Relaxed structures from a DFT study of IrSi (Pnma)

They can include metastable forms and reference structures, such as a clean host or a free molecule. Learned potentials proposed many of the starting structures, and made any amorphous part.

A crystal (IrSi), relaxed in rev-vdW-DF2:
{"group": "Pnma", "cell": {"a": 5.556, "b": 3.295, "c": 6.265}, "sites": [["Ir", "4c", 0.0024, 0.25, 0.705], ["Si", "4c", 0.1826, 0.25, 0.065]]}

A crystal (IrSi), relaxed in r2SCAN+rVV10:
{"group": "Pnma", "cell": {"a": 5.536, "b": 3.232, "c": 6.268}, "sites": [["Ir", "4c", 0.0021, 0.25, 0.2951], ["Si", "4c", 0.1815, 0.25, 0.9375]]}

A crystal (IrSi), relaxed in optB88-vdW:
{"group": "Pnma", "cell": {"a": 5.556, "b": 3.38, "c": 6.229}, "sites": [["Ir", "4c", 0.0007, 0.75, 0.2064], ["Si", "4c", 0.1828, 0.25, 0.4309]]}

A crystal (IrSi), relaxed in RPBE:
{"group": "Pnma", "cell": {"a": 5.595, "b": 3.295, "c": 6.33}, "sites": [["Ir", "4c", 0.0018, 0.25, 0.2054], ["Si", "4c", 0.1819, 0.25, 0.5635]]}
